Relaxed structures from a DFT study of tBuOH adsorbed on bare Mo(110)

They can include metastable forms and reference structures, such as a clean host or a free molecule. Learned potentials proposed many of the starting structures, and made any amorphous part.

A slab (C4H10Mo64O), relaxed in r2SCAN+rVV10 with the first 32 atoms held:
79
Lattice="10.8912 0 0 -3.6304 10.2683 0 0 0 28" pbc="T T F"
Mo 0.908 1.284 5
Mo 3.63 1.284 5
Mo 6.353 1.284 5
Mo 9.076 1.284 5
Mo 0 3.851 5
Mo 2.723 3.851 5
Mo 5.446 3.851 5
Mo 8.168 3.851 5
Mo -0.908 6.418 5
Mo 1.815 6.418 5
Mo 4.538 6.418 5
Mo 7.261 6.418 5
Mo -1.815 8.985 5
Mo 0.908 8.985 5
Mo 3.63 8.985 5
Mo 6.353 8.985 5
Mo 0 0 7.223
Mo 2.723 0 7.223
Mo 5.446 0 7.223
Mo 8.168 0 7.223
Mo -0.908 2.567 7.223
Mo 1.815 2.567 7.223
Mo 4.538 2.567 7.223
Mo 7.261 2.567 7.223
Mo -1.815 5.134 7.223
Mo 0.908 5.134 7.223
Mo 3.63 5.134 7.223
Mo 6.353 5.134 7.223
Mo -2.723 7.701 7.223
Mo 0 7.701 7.223
Mo 2.723 7.701 7.223
Mo 5.446 7.701 7.223
Mo 6.349 1.286 9.439
Mo 5.448 3.849 9.443
Mo 8.171 3.851 9.448
Mo 0.909 1.284 9.459
Mo 3.63 1.282 9.452
Mo 9.079 1.288 9.45
Mo 2.724 3.849 9.457
Mo 0.001 3.855 9.456
Mo -0.91 6.421 9.45
Mo 1.81 6.418 9.454
Mo 4.535 6.423 9.467
Mo 7.255 6.425 9.454
Mo -1.817 8.985 9.456
Mo 0.914 8.979 9.453
Mo 3.631 8.977 9.46
Mo 6.358 8.981 9.459
Mo 8.185 0.063 11.533
Mo 0.001 0.001 11.604
Mo 5.455 0.017 11.594
Mo 4.554 2.544 11.579
Mo -0.896 2.57 11.59
Mo 1.802 2.554 11.59
Mo 7.25 2.584 11.596
Mo 0.887 5.133 11.577
Mo 3.624 5.099 11.573
Mo 6.368 5.122 11.574
Mo 9.072 5.141 11.59
Mo 0.02 7.698 11.59
Mo 2.704 7.744 11.631
Mo 5.459 7.655 11.645
Mo 8.148 7.706 11.592
Mo -0.904 10.264 11.588
O 4.036 7.807 13.573
H 3.958 8.771 13.725
H 4.512 5.204 14.041
H 2.749 5.55 14.12
C 3.71 5.663 14.638
H 6.145 6.901 14.889
C 4.003 7.117 14.915
H 1.934 7.671 15.167
C 5.37 7.327 15.531
H 3.647 5.106 15.575
C 2.884 7.78 15.695
H 5.579 8.39 15.668
H 3.084 8.844 15.842
H 5.416 6.838 16.506
H 2.795 7.314 16.677

A slab (C4H10Mo64O), relaxed in r2SCAN+rVV10 with the first 32 atoms held:
79
Lattice="10.8912 0 0 -3.6304 10.2683 0 0 0 28" pbc="T T F"
Mo 0.908 1.284 5
Mo 3.63 1.284 5
Mo 6.353 1.284 5
Mo 9.076 1.284 5
Mo 0 3.851 5
Mo 2.723 3.851 5
Mo 5.446 3.851 5
Mo 8.168 3.851 5
Mo -0.908 6.418 5
Mo 1.815 6.418 5
Mo 4.538 6.418 5
Mo 7.261 6.418 5
Mo -1.815 8.985 5
Mo 0.908 8.985 5
Mo 3.63 8.985 5
Mo 6.353 8.985 5
Mo 0 0 7.223
Mo 2.723 0 7.223
Mo 5.446 0 7.223
Mo 8.168 0 7.223
Mo -0.908 2.567 7.223
Mo 1.815 2.567 7.223
Mo 4.538 2.567 7.223
Mo 7.261 2.567 7.223
Mo -1.815 5.134 7.223
Mo 0.908 5.134 7.223
Mo 3.63 5.134 7.223
Mo 6.353 5.134 7.223
Mo -2.723 7.701 7.223
Mo 0 7.701 7.223
Mo 2.723 7.701 7.223
Mo 5.446 7.701 7.223
Mo 6.357 1.281 9.439
Mo 0.905 8.984 9.448
Mo 3.628 8.986 9.442
Mo 0.906 1.283 9.46
Mo 3.627 1.28 9.45
Mo 9.076 1.285 9.452
Mo 0.001 3.85 9.456
Mo 2.717 3.854 9.459
Mo 5.445 3.858 9.46
Mo 8.162 3.857 9.452
Mo -0.906 6.414 9.451
Mo 1.821 6.41 9.455
Mo 4.541 6.412 9.467
Mo 7.266 6.417 9.453
Mo -1.817 8.98 9.456
Mo 6.352 8.986 9.457
Mo 4.521 2.504 11.533
Mo 0.013 0.013 11.59
Mo 8.152 0.023 11.578
Mo 1.814 2.566 11.604
Mo 7.251 2.551 11.593
Mo 9.98 2.571 11.588
Mo 0.928 5.129 11.593
Mo 6.371 5.092 11.631
Mo 9.057 5.138 11.589
Mo 3.616 5.18 11.644
Mo -2.703 7.702 11.579
Mo 0.003 7.695 11.591
Mo 2.707 7.713 11.574
Mo 5.453 7.736 11.571
Mo -0.919 10.264 11.59
Mo 1.826 10.251 11.595
O 5.05 5.026 13.574
H 5.137 4.061 13.717
H 6.133 7.392 14.031
H 4.346 7.575 14.149
C 5.242 7.183 14.646
C 5.12 5.705 14.919
H 7.248 5.367 15.006
H 2.972 5.702 15.057
C 6.357 5.152 15.6
C 3.832 5.354 15.634
H 5.37 7.729 15.582
H 6.28 4.07 15.737
H 3.743 4.274 15.775
H 6.472 5.612 16.583
H 3.812 5.83 16.615

A slab (C4H10Mo64O), relaxed in r2SCAN+rVV10 with the first 32 atoms held:
79
Lattice="10.8912 0 0 -3.6304 10.2683 0 0 0 28" pbc="T T F"
Mo 0.908 1.284 5
Mo 3.63 1.284 5
Mo 6.353 1.284 5
Mo 9.076 1.284 5
Mo 0 3.851 5
Mo 2.723 3.851 5
Mo 5.446 3.851 5
Mo 8.168 3.851 5
Mo -0.908 6.418 5
Mo 1.815 6.418 5
Mo 4.538 6.418 5
Mo 7.261 6.418 5
Mo -1.815 8.985 5
Mo 0.908 8.985 5
Mo 3.63 8.985 5
Mo 6.353 8.985 5
Mo 0 0 7.223
Mo 2.723 0 7.223
Mo 5.446 0 7.223
Mo 8.168 0 7.223
Mo -0.908 2.567 7.223
Mo 1.815 2.567 7.223
Mo 4.538 2.567 7.223
Mo 7.261 2.567 7.223
Mo -1.815 5.134 7.223
Mo 0.908 5.134 7.223
Mo 3.63 5.134 7.223
Mo 6.353 5.134 7.223
Mo -2.723 7.701 7.223
Mo 0 7.701 7.223
Mo 2.723 7.701 7.223
Mo 5.446 7.701 7.223
Mo 0.909 1.283 9.448
Mo -0.907 6.418 9.448
Mo 4.538 6.417 9.45
Mo 6.351 8.984 9.449
Mo 3.631 1.282 9.456
Mo 6.354 1.284 9.454
Mo 9.078 1.282 9.454
Mo 2.722 3.849 9.45
Mo -0.013 3.862 9.459
Mo 5.445 3.852 9.456
Mo 8.17 3.854 9.454
Mo 1.817 6.416 9.454
Mo 7.275 6.409 9.461
Mo -1.818 8.986 9.453
Mo 0.905 8.981 9.456
Mo 3.628 8.983 9.456
Mo -0.001 0.002 11.588
Mo 2.722 0.009 11.589
Mo 5.447 0.002 11.594
Mo 7.247 2.54 11.575
Mo 9.979 2.543 11.566
Mo 1.814 2.564 11.585
Mo 4.534 2.562 11.595
Mo 0.912 5.136 11.576
Mo 3.633 5.133 11.585
Mo 6.335 5.127 11.574
Mo -2.722 7.713 11.569
Mo 0.014 7.721 11.571
Mo 2.732 7.702 11.59
Mo 5.445 7.702 11.586
Mo 4.538 10.262 11.596
Mo -1.815 5.138 11.693
O 8.876 4.968 13.914
H 8.634 4.037 14.038
H 0.556 5.719 14.271
H -1.242 7.467 14.283
H 0.278 4.135 15.029
C 0.086 5.206 15.12
H 8.124 7.171 15.137
C -1.402 5.498 15.154
C -1.692 6.984 15.158
H 0.564 5.572 16.031
H -1.267 7.444 16.051
H 8.98 3.708 16.258
C 8.796 4.785 16.302
H 7.721 4.964 16.272
H -1.708 5.15 17.255

A slab (C4H10Mo64O), relaxed in r2SCAN+rVV10 with the first 32 atoms held:
79
Lattice="10.8912 0 0 -3.6304 10.2683 0 0 0 28" pbc="T T F"
Mo 0.908 1.284 5
Mo 3.63 1.284 5
Mo 6.353 1.284 5
Mo 9.076 1.284 5
Mo 0 3.851 5
Mo 2.723 3.851 5
Mo 5.446 3.851 5
Mo 8.168 3.851 5
Mo -0.908 6.418 5
Mo 1.815 6.418 5
Mo 4.538 6.418 5
Mo 7.261 6.418 5
Mo -1.815 8.985 5
Mo 0.908 8.985 5
Mo 3.63 8.985 5
Mo 6.353 8.985 5
Mo 0 0 7.223
Mo 2.723 0 7.223
Mo 5.446 0 7.223
Mo 8.168 0 7.223
Mo -0.908 2.567 7.223
Mo 1.815 2.567 7.223
Mo 4.538 2.567 7.223
Mo 7.261 2.567 7.223
Mo -1.815 5.134 7.223
Mo 0.908 5.134 7.223
Mo 3.63 5.134 7.223
Mo 6.353 5.134 7.223
Mo -2.723 7.701 7.223
Mo 0 7.701 7.223
Mo 2.723 7.701 7.223
Mo 5.446 7.701 7.223
Mo 3.633 1.281 9.447
Mo 5.445 3.85 9.447
Mo 7.258 6.42 9.447
Mo -1.815 8.985 9.447
Mo 0.904 1.285 9.456
Mo 6.353 1.284 9.456
Mo 9.078 1.288 9.46
Mo 8.172 3.848 9.456
Mo 0 3.851 9.459
Mo 2.72 3.854 9.456
Mo -0.904 6.416 9.456
Mo 1.812 6.414 9.46
Mo 4.538 6.418 9.457
Mo 0.907 8.984 9.456
Mo 3.63 8.985 9.461
Mo 6.353 8.985 9.457
Mo 5.446 0 11.59
Mo 1.84 2.55 11.556
Mo -0.908 2.572 11.63
Mo 4.54 2.566 11.591
Mo 7.246 2.566 11.578
Mo 0.904 5.134 11.629
Mo 3.646 5.134 11.577
Mo 6.351 5.135 11.59
Mo 9.052 5.152 11.56
Mo -2.724 7.702 11.589
Mo -0.004 7.716 11.578
Mo 2.727 7.709 11.59
Mo 5.446 7.701 11.59
Mo -3.626 10.254 11.577
Mo -0.906 10.267 11.59
Mo 4.533 10.262 11.591
H -0.17 2.33 13.821
H 1.364 4.547 13.831
H 9.307 3.399 14.208
H -0.135 5.493 14.216
C -0.75 2.826 14.633
C 0.693 4.911 14.641
H 9.73 2.025 15.249
H 1.946 2.503 15.178
H 1.296 5.573 15.265
C 0.182 3.72 15.45
C 1.347 2.912 15.997
H -1.279 4.724 16.288
H 0.979 2.086 16.608
H 1.984 3.544 16.616
O -0.527 4.205 16.595

A slab (C4H10Mo64O), relaxed in rev-vdW-DF2 with the first 32 atoms held:
79
Lattice="10.9054 0 0 -3.6351 10.2817 0 0 0 28.0364" pbc="T T F"
Mo 0.909 1.286 5.007
Mo 3.635 1.286 5.007
Mo 6.361 1.286 5.007
Mo 9.088 1.286 5.007
Mo 0 3.856 5.007
Mo 2.727 3.856 5.007
Mo 5.453 3.856 5.007
Mo 8.179 3.856 5.007
Mo -0.909 6.426 5.007
Mo 1.817 6.426 5.007
Mo 4.544 6.426 5.007
Mo 7.27 6.426 5.007
Mo -1.817 8.997 5.007
Mo 0.909 8.997 5.007
Mo 3.635 8.997 5.007
Mo 6.361 8.997 5.007
Mo 0 0 7.232
Mo 2.727 0 7.232
Mo 5.453 0 7.232
Mo 8.179 0 7.232
Mo -0.909 2.57 7.232
Mo 1.817 2.57 7.232
Mo 4.544 2.57 7.232
Mo 7.27 2.57 7.232
Mo -1.817 5.141 7.232
Mo 0.909 5.141 7.232
Mo 3.635 5.141 7.232
Mo 6.361 5.141 7.232
Mo -2.727 7.711 7.232
Mo 0 7.711 7.232
Mo 2.727 7.711 7.232
Mo 5.453 7.711 7.232
Mo 0.909 1.284 9.469
Mo 3.634 1.284 9.462
Mo 6.358 1.288 9.452
Mo 9.092 1.291 9.458
Mo 0.002 3.861 9.466
Mo 2.727 3.853 9.466
Mo 5.456 3.853 9.453
Mo 8.182 3.856 9.459
Mo -0.911 6.429 9.462
Mo 1.811 6.426 9.462
Mo 4.54 6.433 9.476
Mo 7.264 6.434 9.465
Mo -1.818 8.997 9.466
Mo 0.916 8.99 9.465
Mo 3.637 8.988 9.471
Mo 6.366 8.993 9.471
Mo 8.198 0.064 11.546
Mo 0.001 0.002 11.616
Mo 5.462 0.017 11.607
Mo 4.559 2.548 11.594
Mo -0.898 2.576 11.602
Mo 1.807 2.559 11.604
Mo 7.261 2.588 11.608
Mo -1.82 5.147 11.603
Mo 0.893 5.138 11.596
Mo 3.623 5.106 11.573
Mo 6.372 5.131 11.589
Mo 0.016 7.707 11.603
Mo 2.708 7.747 11.642
Mo 8.161 7.717 11.607
Mo -0.904 10.277 11.601
Mo 5.47 7.664 11.658
O 4.034 7.852 13.593
H 3.936 8.838 13.689
H 3.082 5.429 14.147
H 4.878 5.372 14.309
C 3.945 5.73 14.774
C 3.964 7.231 14.976
H 1.806 7.44 14.993
H 6.117 7.384 15.166
C 2.674 7.738 15.602
H 3.83 5.225 15.745
C 5.213 7.699 15.708
H 2.678 8.835 15.692
H 5.227 8.795 15.807
H 2.558 7.313 16.61
H 5.238 7.263 16.718

A slab (C4H10Mo64O), relaxed in vdW-DF2 with the first 32 atoms held:
79
Lattice="11.1831 0 0 -3.7277 10.5435 0 0 0 28.7504" pbc="T T F"
Mo 0.932 1.318 5.134
Mo 3.727 1.318 5.134
Mo 6.523 1.318 5.134
Mo 9.319 1.318 5.134
Mo 0 3.954 5.134
Mo 2.796 3.954 5.134
Mo 5.592 3.954 5.134
Mo 8.387 3.954 5.134
Mo -0.932 6.59 5.134
Mo 1.864 6.59 5.134
Mo 4.66 6.59 5.134
Mo 7.456 6.59 5.134
Mo -1.864 9.226 5.134
Mo 0.932 9.226 5.134
Mo 3.727 9.226 5.134
Mo 6.523 9.226 5.134
Mo 0 0 7.417
Mo 2.796 0 7.417
Mo 5.592 0 7.417
Mo 8.387 0 7.417
Mo -0.932 2.636 7.417
Mo 1.864 2.636 7.417
Mo 4.66 2.636 7.417
Mo 7.456 2.636 7.417
Mo -1.864 5.272 7.417
Mo 0.932 5.272 7.417
Mo 3.727 5.272 7.417
Mo 6.523 5.272 7.417
Mo -2.796 7.907 7.417
Mo 0 7.907 7.417
Mo 2.796 7.907 7.417
Mo 5.592 7.907 7.417
Mo 0.93 1.316 9.713
Mo 3.727 1.317 9.707
Mo 6.518 1.321 9.697
Mo 9.322 1.323 9.703
Mo 0.003 3.959 9.711
Mo 2.797 3.953 9.71
Mo 5.598 3.95 9.696
Mo 8.389 3.954 9.705
Mo -0.934 6.592 9.708
Mo 1.856 6.592 9.707
Mo 4.656 6.599 9.721
Mo 7.448 6.597 9.71
Mo -1.863 9.226 9.711
Mo 0.941 9.218 9.71
Mo 3.728 9.216 9.718
Mo 6.527 9.22 9.718
Mo 8.408 0.067 11.843
Mo 0.002 0.006 11.911
Mo 5.597 0.019 11.901
Mo -0.919 2.643 11.902
Mo 1.851 2.625 11.902
Mo 4.673 2.618 11.895
Mo 7.446 2.653 11.904
Mo 3.712 5.23 11.855
Mo 0.919 5.266 11.897
Mo 6.528 5.263 11.891
Mo 9.316 5.277 11.899
Mo 0.017 7.903 11.901
Mo 2.768 7.939 11.945
Mo 8.371 7.914 11.905
Mo -0.926 10.539 11.898
Mo 5.62 7.861 11.953
O 4.113 8.087 14.055
H 4.046 9.068 14.107
H 3.203 5.673 14.847
H 4.979 5.666 14.931
C 4.069 6.033 15.409
C 4.068 7.556 15.507
H 1.903 7.749 15.563
H 6.226 7.75 15.679
C 2.772 8.096 16.125
H 2.765 9.189 16.138
C 5.328 8.095 16.195
H 5.333 9.188 16.208
H 4.017 5.609 16.416
H 2.683 7.744 17.156
H 5.363 7.742 17.229
